Relaxed surfaces of CsLiO (Cmce)

Miller indices refer to the conventional cell with roughly a = 9.9 Å, b = 6.5 Å, c = 6.6 Å. A slab's termination, or an adsorbate's site, needn't be the most stable one. Unless it was free, the lattice is the bulk crystal's, which may come from another functional.

A (100) slab (8 Cs, 8 Li and 8 O atoms), relaxed in r2SCAN+rVV10:
24
Lattice="6.4759 0 0 0 6.4639 0 0 0 25.4667" pbc="T T F"
Cs 3.238 0 8.162
Cs 0 3.232 8.162
Li 5.693 0.779 9.944
Li 2.455 2.453 9.944
Li 4.021 4.011 9.944
Li 0.783 5.685 9.944
O 1.106 1.11 9.956
O 4.344 2.122 9.956
O 2.132 4.342 9.956
O 5.37 5.354 9.956
Cs 3.238 0 11.73
Cs 0 3.232 11.73
Cs 0 0 13.736
Cs 3.238 3.232 13.736
Li 4.021 0.779 15.523
O 2.132 1.11 15.511
O 5.37 2.122 15.511
Li 0.783 2.453 15.523
Li 5.693 4.011 15.523
O 1.106 4.342 15.511
O 4.344 5.354 15.511
Li 2.455 5.685 15.523
Cs 0 0 17.304
Cs 3.238 3.232 17.304

A (100) slab (12 Cs, 12 Li and 12 O atoms), relaxed in r2SCAN+rVV10 with the first 16 atoms held:
36
Lattice="6.4759 0 0 0 6.4639 0 0 0 31.007" pbc="T T F"
Cs 3.238 0 11.736
Cs 0 3.232 11.736
Cs 0 0 13.73
Cs 3.238 3.232 13.73
Li 4.025 0.782 15.504
O 2.139 1.105 15.504
O 5.377 2.127 15.504
Li 0.787 2.45 15.504
Li 5.689 4.014 15.504
O 1.099 4.337 15.504
O 4.337 5.359 15.504
Li 2.451 5.682 15.504
Cs 0 0 17.277
Cs 3.238 3.232 17.277
Cs 3.238 0 19.271
Cs 0 3.232 19.271
Cs 3.238 0 8.162
Cs 0 3.232 8.162
Li 5.693 0.779 9.944
Li 2.455 2.453 9.944
Li 4.021 4.011 9.944
Li 0.783 5.685 9.944
O 1.106 1.11 9.956
O 4.344 2.122 9.956
O 2.132 4.342 9.956
O 5.37 5.354 9.956
Li 5.693 0.779 21.063
O 1.106 1.11 21.052
O 4.344 2.122 21.052
Li 2.455 2.453 21.063
Li 4.021 4.011 21.063
O 2.132 4.342 21.052
O 5.37 5.354 21.052
Li 0.783 5.685 21.063
Cs 3.238 0 22.845
Cs 0 3.232 22.845
